Relaxed point defects in Hg2CdTe2S (Cmc21)

Each is one defect in a periodic cell, named by the atoms that it adds and removes. Nearby atoms may have rearranged, and its site needn't be the most stable one. Unless it was free, the lattice is the bulk crystal's, which may come from another functional.

One S vacancy (Cd8Hg16S7Te16, charge +2), relaxed in r2SCAN+rVV10:
47
Lattice="0 -7.68 7.3066 0 -7.68 -7.3066 13.3606 0 0" pbc="T T T"
Cd 6.683 -8.737 -4.015
Hg 2.176 -9.097 -3.672
Hg 11.196 -9.075 -3.664
Hg 4.643 -5.156 -3.577
Hg 8.718 -5.154 -3.592
Cd 0.001 -4.963 -3.217
S 0.002 -10.277 -2.967
Te 4.573 -10.225 -2.866
Te 8.8 -10.222 -2.878
S 6.683 -6.499 -2.849
Te 2.267 -6.431 -2.8
Te 11.093 -6.422 -2.784
Cd -0.001 -9.836 -0.549
Cd 6.673 -14.227 -0.275
Cd 6.679 -6.635 -0.329
Cd 13.354 -2.762 -0.293
Hg 2.65 -14.268 -0.236
Hg 10.71 -14.285 -0.216
Hg 4.622 -10.085 -0.099
Hg 8.741 -10.085 -0.114
Hg 4.616 -2.506 0.033
Hg 8.716 -2.508 0.02
Hg 2.142 -6.329 0.058
Hg 11.214 -6.33 0.076
S 6.682 -8.885 0.813
Te 4.556 -5.178 0.817
Te 8.797 -5.176 0.815
S 0 -5.071 0.779
Te 2.157 -1.38 0.827
Te 11.181 -1.395 0.833
S 6.671 -1.17 0.777
Te 4.574 -12.728 0.899
Te 8.782 -12.733 0.885
Te 2.204 -9.039 0.866
Te 11.153 -9.042 0.87
Cd 6.682 -8.722 3.328
Cd 0.008 -4.909 3.306
Hg 4.647 -5.227 3.62
Hg 8.733 -5.23 3.621
Hg 2.167 -9.088 3.696
Hg 11.2 -9.066 3.704
Te 2.175 -6.352 4.381
Te 11.201 -6.343 4.407
S 0 -10.217 4.489
Te 4.569 -10.175 4.513
Te 8.798 -10.172 4.507
S 6.688 -6.482 4.501

One S vacancy (Cd8Hg16S7Te16, charge -2), relaxed in r2SCAN+rVV10:
47
Lattice="0 -7.68 7.3066 0 -7.68 -7.3066 13.3606 0 0" pbc="T T T"
Cd 6.654 -8.825 -4.007
Hg 11.212 -9.179 -3.87
Hg 2.076 -9.15 -3.927
Hg 4.571 -5.224 -3.808
Hg 8.726 -5.233 -3.831
Cd 13.171 -5.039 -3.583
S 13.34 -10.381 -3.016
Te 4.475 -10.237 -2.861
S 6.642 -6.519 -2.898
Te 2.142 -6.439 -2.89
Te 8.807 -10.25 -2.821
Te 10.993 -6.557 -2.646
Cd 0.155 -10.52 -0.475
Cd 6.703 -6.564 -0.354
Cd 6.697 -14.279 -0.292
Hg 1.46 -12.928 -0.234
Cd 13.354 -2.679 -0.157
Hg 2.065 -6.284 -0.055
Hg 4.683 -10.281 0.027
Hg 8.925 -2.442 0.027
Hg 4.43 -2.345 0.015
Hg 8.778 -10.314 0.05
Hg 11.201 -6.521 0.155
Te 2.1 -0.958 0.644
Te 4.409 -12.968 0.705
Te 9.008 -13.008 0.701
Te 2.222 -9.001 0.749
Te 4.507 -5.11 0.736
Te 11.219 -1.028 0.706
S 6.734 -8.873 0.774
S 13.301 -5.07 0.766
S 6.688 -1.258 0.761
Te 11.323 -9.25 0.871
Te 8.846 -5.16 0.891
Hg 12.116 -13.195 1.206
Cd 6.689 -8.779 3.335
Cd 13.338 -5.099 3.323
Hg 2.059 -9.176 3.574
Hg 4.539 -5.266 3.579
Hg 11.271 -8.949 3.725
Hg 8.91 -5.324 3.754
Te 4.528 -10.248 4.444
Te 2.182 -6.502 4.416
S 6.676 -6.493 4.444
Te 8.841 -10.256 4.462
S 13.338 -10.359 4.553
Te 11.274 -6.375 4.781

One S vacancy (Cd8Hg16S7Te16, charge -1, atomic moments summing to 0.6 μB), relaxed in r2SCAN+rVV10:
47
Lattice="0 -7.68 7.3066 0 -7.68 -7.3066 13.3606 0 0" pbc="T T T"
Cd 6.669 -8.785 -3.991
Hg 2.059 -9.168 -3.892
Hg 11.229 -9.24 -3.825
Hg 4.54 -5.213 -3.772
Hg 8.684 -5.191 -3.787
Cd 13.187 -5.02 -3.69
S 13.358 -10.421 -2.931
S 6.626 -6.486 -2.874
Te 2.12 -6.439 -2.906
Te 4.484 -10.196 -2.847
Te 8.801 -10.249 -2.82
Te 11.023 -6.533 -2.771
Cd 0.149 -10.632 -0.396
Cd 6.694 -14.29 -0.308
Cd 6.693 -6.537 -0.322
Cd 13.354 -2.698 -0.211
Hg 1.511 -13.213 -0.105
Hg 2.053 -6.328 -0.067
Hg 8.788 -10.282 0.045
Hg 4.684 -10.223 0.032
Hg 11.23 -6.473 0.047
Hg 4.445 -2.374 0.035
Hg 8.911 -2.404 0.018
Te 9.004 -12.974 0.743
Te 4.418 -12.918 0.724
Te 11.254 -1.052 0.745
Te 2.096 -0.997 0.667
Te 11.326 -9.201 0.824
Te 2.188 -9.052 0.786
S 6.74 -8.857 0.782
Te 4.47 -5.131 0.778
S 13.312 -5.067 0.755
S 6.683 -1.241 0.778
Te 8.878 -5.144 0.858
Hg 12.089 -13.303 0.953
Cd 6.695 -8.764 3.339
Cd 13.292 -5.093 3.306
Hg 2.077 -9.165 3.634
Hg 4.561 -5.221 3.632
Hg 11.269 -8.916 3.667
Hg 8.92 -5.313 3.71
S 6.687 -6.473 4.445
Te 2.158 -6.443 4.443
S 13.322 -10.354 4.498
Te 4.539 -10.231 4.467
Te 8.857 -10.219 4.463
Te 11.256 -6.372 4.791

One Te vacancy (Cd8Hg16S8Te15, charge +2), relaxed in r2SCAN+rVV10:
47
Lattice="0 -7.68 7.3066 0 -7.68 -7.3066 13.3606 0 0" pbc="T T T"
Cd 12.882 -4.663 -4.138
Cd 6.753 -8.768 -4.047
Hg 2.149 -9.684 -3.793
Hg 11.165 -9.082 -3.768
Hg 5.176 -4.877 -3.797
Hg 8.92 -5.263 -3.633
S 13.288 -10.304 -2.868
Te 4.622 -10.183 -2.799
Te 8.82 -10.218 -2.803
S 6.767 -6.531 -2.841
Te 11.312 -6.442 -2.76
Cd 6.7 -14.271 -0.332
Cd 13.285 -10.421 -0.349
Cd 6.721 -6.638 -0.306
Cd 0.015 -2.753 -0.314
Hg 11.194 -13.998 -0.029
Hg 2.063 -13.947 0.027
Hg 4.642 -10.154 0.049
Hg 8.792 -10.157 0.022
Hg 8.79 -2.466 -0.049
Hg 11.203 -6.314 0.09
Hg 4.582 -2.421 0.053
Hg 2.1 -6.263 0.579
Te 2.158 -9.017 0.706
Te 4.514 -12.853 0.827
S 13.309 -12.707 0.761
S 6.698 -8.891 0.829
Te 4.58 -5.134 0.808
Te 8.804 -5.127 0.831
S 13.316 -5.019 0.838
Te 2.146 -1.287 0.834
Te 11.202 -1.32 0.769
S 6.702 -1.197 0.758
Te 8.822 -12.837 0.853
Te 11.196 -8.999 0.858
Cd 6.666 -8.759 3.363
Cd 13.288 -4.95 3.4
Hg 2.051 -8.995 3.52
Hg 8.768 -5.206 3.642
Hg 11.224 -9.066 3.691
Hg 4.612 -5.219 3.671
S 0.032 -10.296 4.46
Te 8.813 -10.244 4.451
Te 4.443 -10.135 4.519
S 6.689 -6.477 4.455
Te 11.16 -6.391 4.471
Te 2.162 -6.349 4.501

One Te vacancy (Cd8Hg16S8Te15, charge -2), relaxed in r2SCAN+rVV10:
47
Lattice="0 -7.68 7.3066 0 -7.68 -7.3066 13.3606 0 0" pbc="T T T"
Cd 6.779 -8.726 -3.934
Hg 2.491 -9.199 -3.827
Cd 13.304 -4.845 -3.781
Hg 11.436 -9.095 -3.554
Hg 8.686 -5.214 -3.577
Hg 3.753 -6.625 -3.52
Te 8.946 -10.21 -2.795
S 6.634 -6.47 -2.819
Te 4.768 -10.381 -2.735
S 0.259 -10.182 -2.745
Te 11.168 -6.362 -2.749
Hg 1.506 -5.993 -1.604
Cd 6.556 -14.207 -0.304
Cd 6.583 -6.566 -0.283
Cd 13.35 -2.755 -0.247
Hg 4.64 -2.576 -0.15
Cd 0.212 -10.358 -0.142
Hg 2.317 -13.819 0.029
Hg 11.313 -13.883 0.108
Hg 4.413 -10.144 0.142
Hg 8.753 -10.089 0.071
Hg 11.338 -6.182 0.149
Hg 8.773 -2.442 0.063
Te 4.251 -5.247 0.616
Te 2.198 -8.566 0.679
Te 2.213 -1.252 0.73
Te 11.242 -8.97 0.842
S 6.651 -1.164 0.813
Te 8.814 -12.818 0.855
S 6.653 -8.864 0.865
Te 8.8 -5.156 0.877
S 0.079 -4.996 0.898
Te 11.221 -1.256 0.896
S 0.096 -12.675 0.977
Te 4.611 -12.756 1.124
Cd 6.567 -8.875 3.436
Hg 4.52 -5.265 3.375
Cd 0.023 -4.783 3.399
Hg 2.362 -8.989 3.498
Hg 11.348 -9.009 3.681
Hg 8.737 -5.265 3.73
Te 4.491 -10.542 4.359
S 0.112 -10.205 4.503
Te 8.893 -10.168 4.517
S 6.605 -6.523 4.454
Te 2.146 -6.33 4.528
Te 11.245 -6.298 4.557

One Te vacancy (Cd8Hg16S8Te15, charge -1, atomic moments summing to 0.6 μB), relaxed in r2SCAN+rVV10:
47
Lattice="0 -7.68 7.3066 0 -7.68 -7.3066 13.3606 0 0" pbc="T T T"
Cd 13.115 -4.741 -4.004
Cd 6.742 -8.634 -3.942
Hg 2.228 -9.489 -3.813
Hg 11.281 -9.058 -3.686
Hg 8.688 -5.266 -3.552
Hg 3.559 -5.841 -3.399
S 0.041 -10.314 -2.813
Te 8.852 -10.18 -2.795
S 6.528 -6.383 -2.838
Te 11.255 -6.372 -2.752
Te 4.641 -10.152 -2.698
Hg 2.037 -6.356 -1.114
Cd 6.62 -14.223 -0.266
Cd 6.605 -6.569 -0.308
Cd 0.079 -2.797 -0.271
Cd 0.123 -10.405 -0.235
Hg 4.628 -2.543 -0.064
Hg 11.269 -13.954 0.006
Hg 2.32 -13.798 -0.042
Hg 8.774 -2.455 0.023
Hg 8.768 -10.101 0.079
Hg 4.457 -10.192 0.206
Hg 11.356 -6.181 0.154
S 0.063 -12.725 0.842
Te 11.245 -8.969 0.822
Te 2.15 -8.74 0.759
Te 4.366 -5.202 0.768
Te 8.829 -5.167 0.829
S 0.194 -5.091 0.764
Te 11.253 -1.32 0.8
Te 2.207 -1.214 0.801
S 6.686 -1.176 0.83
Te 8.848 -12.825 0.877
S 6.656 -8.859 0.851
Te 4.602 -12.812 1.151
Cd 0.024 -4.924 3.279
Cd 6.634 -8.793 3.41
Hg 2.367 -9.017 3.583
Hg 4.624 -5.133 3.553
Hg 11.333 -9.063 3.668
Hg 8.754 -5.213 3.676
Te 4.575 -10.449 4.435
S 0.151 -10.266 4.481
Te 8.887 -10.201 4.486
S 6.655 -6.473 4.496
Te 2.194 -6.313 4.493
Te 11.233 -6.343 4.475

One Hg vacancy (Cd8Hg15S8Te16, charge -2), relaxed in r2SCAN+rVV10:
47
Lattice="0 -7.68 7.3066 0 -7.68 -7.3066 13.3606 0 0" pbc="T T T"
Cd 6.648 -8.771 -3.977
Cd 0.039 -4.883 -4.042
Hg 4.584 -5.19 -3.869
Hg 2.106 -9.111 -3.846
Hg 11.297 -9.085 -3.674
Hg 8.793 -5.24 -3.651
S 6.661 -6.473 -2.863
Te 2.169 -6.385 -2.866
S 0.025 -10.344 -2.838
Te 4.516 -10.212 -2.815
Te 8.837 -10.196 -2.827
Te 11.243 -6.363 -2.828
Cd 6.542 -14.212 -0.26
Cd 0.044 -10.526 -0.278
Cd 6.657 -6.601 -0.321
Cd 0.17 -2.719 -0.239
Hg 2.117 -6.327 -0.069
Hg 8.803 -10.145 0.035
Hg 11.284 -6.276 0.016
Hg 8.78 -2.413 0.009
Hg 11.376 -13.878 0.086
Hg 4.651 -10.362 0.071
Hg 4.4 -2.412 0.054
Te 4.206 -13.006 0.698
Te 2.142 -0.969 0.719
Te 8.82 -12.866 0.809
S 0.154 -12.793 0.777
Te 2.209 -9.008 0.8
Te 11.248 -8.988 0.842
S 6.672 -8.887 0.818
Te 4.523 -5.137 0.835
Te 8.828 -5.145 0.822
S 0.041 -5.036 0.843
Te 11.232 -1.306 0.798
S 6.649 -1.203 0.789
Cd 6.637 -8.757 3.379
Cd 0.15 -5.008 3.401
Hg 2.112 -8.864 3.625
Hg 11.324 -9.062 3.709
Hg 4.397 -5.278 3.674
Hg 8.769 -5.247 3.679
S 0.059 -10.322 4.493
Te 4.501 -10.236 4.481
Te 8.844 -10.201 4.464
S 6.639 -6.458 4.473
Te 11.216 -6.35 4.507
Te 2.133 -6.37 4.838

One Cd vacancy (Cd7Hg16S8Te16, charge -2), relaxed in r2SCAN+rVV10:
47
Lattice="0 -7.68 7.3066 0 -7.68 -7.3066 13.3606 0 0" pbc="T T T"
Cd 6.677 -8.769 -3.945
Hg 2.092 -8.866 -3.555
Hg 4.438 -5.351 -3.571
Hg 8.935 -5.352 -3.577
Hg 11.267 -8.862 -3.548
Te 1.871 -6.168 -2.962
S -0.001 -10.301 -2.863
S 6.687 -6.467 -2.852
Te 11.495 -6.171 -2.942
Te 4.495 -10.192 -2.81
Te 8.866 -10.19 -2.818
Cd 6.673 -14.269 -0.293
Cd 13.357 -10.544 -0.323
Cd 6.677 -6.6 -0.306
Cd 13.359 -2.737 -0.334
Hg 2.081 -6.343 -0.186
Hg 11.275 -6.344 -0.167
Hg 1.961 -13.919 0.004
Hg 11.38 -13.928 0.011
Hg 8.825 -10.163 0.045
Hg 4.54 -2.448 -0.031
Hg 8.813 -2.445 -0.04
Hg 4.53 -10.17 0.055
Te 4.49 -12.877 0.845
Te 8.854 -12.873 0.84
Te 2.115 -8.986 0.848
S 6.676 -8.895 0.804
Te 4.492 -5.168 0.801
Te 8.862 -5.167 0.793
S 0 -5.045 0.794
S 6.678 -1.216 0.811
Te 11.239 -8.988 0.856
Te 2.146 -1.288 0.86
Te 11.206 -1.296 0.865
S 13.352 -12.696 0.954
Cd 0.003 -4.907 3.319
Cd 6.679 -8.776 3.354
Hg 4.552 -5.217 3.641
Hg 8.804 -5.218 3.632
Hg 1.961 -9.168 3.732
Hg 11.395 -9.155 3.74
Te 4.512 -10.234 4.443
Te 8.848 -10.233 4.436
S 13.355 -10.536 4.466
S 6.68 -6.471 4.458
Te 2.147 -6.406 4.457
Te 11.21 -6.398 4.461

One interstitial S atom (Cd8Hg16S9Te16, charge -2), loosely relaxed in r2SCAN+rVV10:
49
Lattice="0 -7.68 7.3066 0 -7.68 -7.3066 13.3606 0 0" pbc="T T T"
S 0.294 -7.405 -5.205
Cd 0.047 -5.094 -4.07
Hg 2.059 -8.858 -3.959
Cd 6.662 -8.878 -3.959
Hg 11.386 -8.864 -3.758
Hg 4.612 -5.202 -3.688
Hg 8.754 -5.201 -3.691
S 0.015 -10.27 -2.933
Te 8.932 -10.174 -2.892
S 6.699 -6.546 -2.905
Te 4.387 -10.108 -2.811
Te 11.131 -6.265 -2.695
Te 2.308 -6.223 -2.564
Cd 13.343 -10.037 -0.45
Cd 6.748 -6.766 -0.401
Cd 6.602 -14.329 -0.265
Cd 0.083 -2.756 -0.26
Hg 4.921 -2.859 -0.173
Hg 8.823 -10.235 -0.071
Hg 11.393 -13.839 0.002
Hg 4.433 -10.186 0.033
Hg 8.845 -2.454 -0.038
Hg 11.216 -6.192 0.14
Hg 2.233 -6.085 0.19
Hg 1.842 -14.121 0.289
Te 2.551 -1.698 0.527
S 13.221 -12.233 0.669
S 6.679 -9.014 0.731
Te 11.182 -1.285 0.706
Te 4.392 -12.908 0.796
Te 8.812 -12.904 0.792
Te 8.73 -5.155 0.837
S 6.706 -1.252 0.811
Te 2.145 -8.859 0.938
Te 11.115 -8.896 0.858
S 13.352 -5.021 0.929
Te 4.769 -5.349 1.052
Cd 6.747 -8.639 3.229
Cd 13.344 -4.945 3.476
Hg 11.327 -9.187 3.681
Hg 8.77 -5.188 3.676
Hg 2.091 -9.111 3.787
Hg 4.479 -5.155 3.9
Te 4.662 -10.165 4.343
Te 8.797 -10.186 4.411
S 0.011 -10.461 4.474
S 6.664 -6.445 4.508
Te 11.16 -6.445 4.471
Te 2.092 -6.412 4.674

One interstitial S atom (Cd8Hg16S9Te16, charge -1, atomic moments summing to 0.6 μB), loosely relaxed in r2SCAN+rVV10:
49
Lattice="0 -7.68 7.3066 0 -7.68 -7.3066 13.3606 0 0" pbc="T T T"
S 0.54 -7.571 -5.355
Cd 0.109 -5.151 -4.11
Cd 6.679 -8.817 -3.935
Hg 11.319 -8.989 -3.755
Hg 2.131 -8.89 -3.774
Hg 8.828 -5.215 -3.672
Hg 4.66 -5.162 -3.615
S 0.02 -10.265 -2.901
Te 8.887 -10.202 -2.868
S 6.731 -6.506 -2.868
Te 4.444 -10.142 -2.802
Te 11.219 -6.339 -2.779
Te 2.31 -6.208 -2.575
Cd 13.303 -10.096 -0.404
Cd 6.714 -6.703 -0.354
Cd 6.628 -14.289 -0.29
Cd 0.003 -2.796 -0.326
Hg 4.965 -2.766 -0.077
Hg 11.326 -13.841 -0.036
Hg 8.78 -10.198 -0.044
Hg 4.443 -10.149 0.048
Hg 8.861 -2.413 -0.05
Hg 11.203 -6.212 0.062
Hg 1.974 -13.987 0.187
Hg 2.117 -6.147 0.185
Te 2.442 -1.699 0.533
S 13.231 -12.335 0.68
Te 11.199 -1.258 0.722
Te 8.807 -12.867 0.808
S 6.653 -8.965 0.764
Te 11.096 -8.895 0.847
Te 8.747 -5.118 0.8
S 6.737 -1.192 0.835
Te 4.461 -12.862 0.853
Te 2.121 -8.891 0.947
S 13.298 -5.02 0.922
Te 4.656 -5.305 1
Cd 6.706 -8.674 3.276
Cd 13.335 -4.926 3.469
Hg 8.774 -5.207 3.626
Hg 11.299 -9.174 3.666
Hg 2.027 -9.115 3.803
Hg 4.498 -5.189 3.839
S 13.33 -10.493 4.427
Te 8.79 -10.198 4.42
Te 4.595 -10.136 4.436
S 6.672 -6.444 4.489
Te 11.16 -6.438 4.454
Te 2.101 -6.405 4.635

One interstitial Te atom (Cd8Hg16S8Te17, charge -2), loosely relaxed in r2SCAN+rVV10:
49
Lattice="0 -7.68 7.3066 0 -7.68 -7.3066 13.3606 0 0" pbc="T T T"
Te 4.271 -6.746 -5.714
Hg 4.904 -4.629 -4.088
Cd 6.46 -8.639 -3.94
Hg 8.892 -5.485 -3.946
Cd 0.172 -5.105 -3.911
Hg 1.841 -8.968 -3.824
Hg 11.105 -9.024 -3.624
S 6.716 -6.325 -2.874
S 13.22 -10.385 -2.83
Te 4.294 -10.063 -2.805
Te 8.67 -10.105 -2.831
Te 2.349 -6.403 -2.737
Te 11.282 -6.393 -2.715
Cd 6.631 -6.041 -0.381
Cd 13.334 -3.312 -0.419
Cd 13.19 -10.624 -0.334
Hg 2.296 -13.832 -0.177
Hg 8.797 -2.475 -0.168
Cd 6.72 -14.413 -0.1
Hg 8.35 -9.901 0.007
Hg 1.86 -6.546 -0.04
Hg 11.714 -14.541 0.143
Hg 4.369 -9.882 0.12
Hg 10.994 -6.665 0.11
Hg 4.352 -2.44 0.324
Te 9.302 -13.291 0.665
Te 6.355 -11.647 0.672
Te 1.77 -1.454 0.661
S 0.135 -12.848 0.845
Te 10.953 -9.337 0.833
S 6.69 -1.471 0.843
S 6.393 -8.199 0.862
S 13.152 -5.405 0.934
Te 4.287 -5.156 0.913
Te 11.301 -1.772 0.864
Te 1.885 -9.158 0.996
Te 8.879 -5.101 1
Cd 6.601 -8.58 3.299
Cd 13.32 -4.994 3.421
Hg 11.019 -9.148 3.678
Hg 4.811 -4.998 3.699
Hg 1.966 -9.12 3.885
Hg 8.839 -5.164 3.91
Te 8.607 -10.364 4.346
S 13.198 -10.456 4.421
Te 2.257 -6.324 4.398
Te 4.496 -10.036 4.642
Te 11.238 -6.509 4.585
S 6.699 -6.426 4.649

One interstitial Te atom (Cd8Hg16S8Te17, charge -1, atomic moments summing to 0.6 μB), loosely relaxed in r2SCAN+rVV10:
49
Lattice="0 -7.68 7.3066 0 -7.68 -7.3066 13.3606 0 0" pbc="T T T"
Te 4.263 -6.64 -5.865
Cd 6.536 -8.679 -4.006
Cd 0.108 -5.047 -3.904
Hg 1.864 -8.992 -3.758
Hg 8.915 -5.298 -3.804
Hg 4.825 -4.882 -3.669
Hg 11.108 -9.081 -3.575
Te 4.353 -10.079 -2.858
S 6.773 -6.411 -2.852
S 13.246 -10.367 -2.817
Te 8.67 -10.18 -2.806
Te 11.268 -6.412 -2.753
Te 2.275 -6.373 -2.745
Cd 13.266 -3.094 -0.385
Cd 13.184 -10.542 -0.305
Cd 6.698 -6.287 -0.342
Cd 6.825 -14.378 -0.216
Hg 2.055 -14.017 -0.148
Hg 8.828 -2.561 -0.055
Hg 8.345 -10.24 0.025
Hg 4.246 -9.88 -0.021
Hg 1.945 -6.38 -0.04
Hg 11.572 -14.345 0.088
Hg 11.157 -6.584 0.076
Hg 4.501 -2.531 0.189
Te 9.233 -13.082 0.738
Te 1.921 -1.535 0.729
Te 10.942 -9.244 0.794
S 6.523 -8.474 0.833
S 6.748 -1.383 0.786
S 0.084 -12.777 0.859
Te 5.986 -11.758 0.859
Te 1.857 -9.018 0.944
S 13.215 -5.253 0.891
Te 4.398 -5.213 0.905
Te 8.906 -5.174 0.948
Te 11.264 -1.589 0.899
Cd 6.622 -8.662 3.318
Cd 13.308 -4.963 3.391
Hg 11.106 -9.12 3.598
Hg 4.694 -5.073 3.735
Hg 1.96 -9.095 3.788
Hg 8.835 -5.21 3.802
S 13.225 -10.408 4.429
Te 8.701 -10.281 4.432
Te 2.203 -6.337 4.417
Te 11.233 -6.479 4.539
Te 4.459 -10.041 4.609
S 6.685 -6.447 4.571

One interstitial Hg atom (Cd8Hg17S8Te16, charge +2), relaxed in r2SCAN+rVV10:
49
Lattice="0 -7.68 7.3066 0 -7.68 -7.3066 13.3606 0 0" pbc="T T T"
Hg 3.51 -5.797 -4.683
Cd 6.574 -8.856 -4.022
Cd 13.277 -5.028 -4.009
Hg 11.141 -9.181 -3.718
Hg 8.995 -5.256 -3.701
Hg 1.909 -9.127 -3.65
S 13.243 -10.438 -2.896
Te 4.4 -10.187 -2.876
Te 8.729 -10.223 -2.825
Te 11.246 -6.522 -2.804
Hg 5.558 -4.637 -2.833
S 6.887 -6.623 -2.745
Te 1.995 -6.467 -2.641
Cd 13.266 -10.539 -0.386
Cd 13.346 -2.829 -0.356
Cd 6.782 -14.368 -0.321
Hg 1.891 -14.163 -0.293
Cd 6.858 -6.685 -0.18
Hg 4.631 -9.904 -0.061
Hg 11.25 -14.036 0.012
Hg 8.854 -10.198 -0.025
Hg 11.293 -6.418 0.005
Hg 8.834 -2.509 -0.011
Hg 4.542 -2.379 0.063
Te 4.48 -12.787 0.29
Hg 2.249 -6.242 0.387
Te 2.1 -9.034 0.656
Te 8.846 -12.868 0.824
S 0.019 -12.783 0.774
S 0.021 -5.102 0.752
Te 4.693 -5.112 0.826
Te 2.087 -1.358 0.831
Te 11.23 -1.363 0.796
S 6.708 -1.256 0.783
Te 11.227 -9.066 0.868
S 6.746 -8.963 0.862
Te 8.947 -5.165 0.861
Cd 13.306 -5.01 3.276
Hg 1.677 -9.105 3.393
Cd 6.653 -8.742 3.377
Hg 11.109 -9.073 3.689
Hg 4.647 -5.203 3.695
Hg 8.825 -5.216 3.673
Te 2.17 -6.477 4.257
S 13.206 -10.437 4.429
Te 8.732 -10.286 4.485
Te 4.321 -9.988 4.481
S 6.72 -6.474 4.458
Te 11.207 -6.415 4.498

One interstitial Cd atom (Cd9Hg16S8Te16, charge +2), relaxed in r2SCAN+rVV10:
49
Lattice="0 -7.68 7.3066 0 -7.68 -7.3066 13.3606 0 0" pbc="T T T"
Cd 0.106 -7.563 -5.127
Cd 6.721 -8.663 -3.961
Cd 13.33 -4.702 -3.888
Hg 4.522 -5.225 -3.629
Hg 8.727 -5.169 -3.616
Hg 2.233 -9.27 -3.549
Hg 11.206 -9.114 -3.537
Te 2.069 -6.421 -2.882
Te 11.207 -6.333 -2.861
S 0.012 -10.34 -2.823
Te 4.664 -10.226 -2.799
Te 8.798 -10.193 -2.799
S 6.653 -6.424 -2.81
Cd 6.697 -14.237 -0.36
Cd 0.034 -10.486 -0.281
Cd 6.683 -6.573 -0.281
Cd 0.035 -2.763 -0.322
Hg 2.267 -13.946 -0.116
Hg 11.127 -13.889 -0.09
Hg 4.648 -10.123 0.038
Hg 8.797 -10.104 0.034
Hg 2.03 -6.369 -0.004
Hg 11.289 -6.345 -0.018
Hg 4.839 -2.586 -0.027
Hg 8.663 -2.566 -0.033
Te 2.189 -9.039 0.805
Te 11.25 -9.022 0.815
S 6.711 -8.85 0.833
Te 4.464 -5.194 0.807
Te 8.881 -5.176 0.832
S 13.353 -5.04 0.773
Te 2.248 -1.349 0.808
Te 11.236 -1.288 0.836
S 6.733 -1.131 0.821
S 0.02 -12.83 0.866
Te 4.578 -12.811 0.859
Te 8.792 -12.79 0.864
Cd 13.348 -4.91 3.294
Cd 6.699 -8.775 3.365
Hg 2.176 -8.991 3.624
Hg 11.277 -8.983 3.629
Hg 4.605 -5.227 3.628
Hg 8.767 -5.188 3.657
S 6.692 -6.473 4.433
Te 2.158 -6.315 4.423
Te 11.201 -6.315 4.444
S 0.039 -10.161 4.481
Te 4.53 -10.21 4.495
Te 8.897 -10.167 4.492

S in place of one Hg atom (Cd8Hg15S9Te16, charge +2), loosely relaxed in r2SCAN+rVV10:
48
Lattice="0 -7.68 7.3066 0 -7.68 -7.3066 13.3606 0 0" pbc="T T T"
Cd 6.731 -8.771 -3.985
Cd 13.104 -4.781 -4.05
Hg 11.246 -9.022 -3.604
Hg 4.476 -5.452 -3.639
Hg 8.796 -5.228 -3.616
Hg 2.091 -8.946 -3.5
Te 4.503 -10.208 -2.906
S 6.643 -6.498 -2.87
Te 1.957 -6.268 -2.877
S 0.027 -10.278 -2.849
Te 8.842 -10.213 -2.828
Te 11.186 -6.348 -2.731
Cd 6.747 -14.397 -0.403
Cd 13.245 -10.416 -0.308
Cd 6.634 -6.65 -0.324
Hg 4.961 -2.702 -0.212
Cd 13.355 -2.652 -0.203
S 2.327 -14.266 -0.074
Hg 4.37 -9.803 -0.136
Hg 1.99 -6.328 -0.081
Hg 8.858 -10.087 -0.021
Hg 8.934 -2.495 -0.018
Hg 11.122 -13.847 0.139
Hg 11.293 -6.135 0.106
Te 4.368 -13.023 0.643
S 6.616 -8.964 0.735
Te 2.49 -1.254 0.714
S 13.236 -12.647 0.795
Te 11.199 -8.867 0.848
Te 4.431 -5.217 0.84
Te 8.764 -5.161 0.804
S 6.771 -1.252 0.79
Te 8.643 -12.763 0.868
Te 11.23 -1.213 0.888
Te 2.005 -8.947 0.953
S 0.078 -4.93 0.951
Cd 6.763 -8.764 3.251
Cd 13.315 -4.932 3.507
Hg 8.899 -5.189 3.597
Hg 11.245 -9.024 3.654
Hg 4.725 -5.229 3.65
Hg 2.147 -9.305 3.791
Te 4.644 -10.357 4.314
S 6.764 -6.507 4.396
Te 8.848 -10.204 4.477
S 13.326 -10.29 4.566
Te 2.306 -6.497 4.62
Te 11.208 -6.379 4.591

S in place of one Hg atom (Cd8Hg15S9Te16, charge +1, atomic moments summing to 0.6 μB), loosely relaxed in r2SCAN+rVV10:
48
Lattice="0 -7.68 7.3066 0 -7.68 -7.3066 13.3606 0 0" pbc="T T T"
Cd 6.683 -8.771 -3.987
Cd 13.183 -4.786 -4.042
Hg 11.233 -9.009 -3.656
Hg 4.483 -5.338 -3.578
Hg 8.774 -5.216 -3.643
Hg 2.113 -9.009 -3.42
Te 4.533 -10.276 -2.875
S 6.648 -6.493 -2.872
Te 2 -6.303 -2.851
S 13.335 -10.272 -2.838
Te 8.829 -10.192 -2.827
Te 11.187 -6.331 -2.78
Cd 6.739 -14.354 -0.366
Cd 13.235 -10.462 -0.296
Cd 6.7 -6.696 -0.338
Cd 0.002 -2.649 -0.272
Hg 4.443 -9.989 -0.09
Hg 4.787 -2.625 -0.108
S 2.554 -14.388 -0.038
Hg 8.839 -10.115 -0.001
Hg 2.078 -6.308 -0.032
Hg 11.281 -6.172 0.047
Hg 8.878 -2.468 -0.024
Hg 11.258 -13.82 0.108
Te 4.47 -13.014 0.775
Te 8.75 -12.801 0.835
S 13.348 -12.675 0.807
S 6.631 -8.982 0.783
Te 11.197 -8.887 0.849
Te 4.534 -5.248 0.809
Te 8.786 -5.155 0.805
S 6.735 -1.243 0.788
Te 11.225 -1.221 0.836
Te 2.055 -8.99 0.852
S 0.061 -4.941 0.854
Te 2.414 -1.34 0.879
Cd 6.704 -8.779 3.313
Cd 13.236 -4.873 3.386
Hg 4.576 -5.339 3.631
Hg 8.802 -5.189 3.624
Hg 2.118 -9.048 3.683
Hg 11.268 -9.012 3.67
Te 4.535 -10.262 4.393
S 6.7 -6.5 4.424
S 0.008 -10.26 4.509
Te 8.851 -10.202 4.464
Te 2.133 -6.356 4.507
Te 11.167 -6.345 4.557
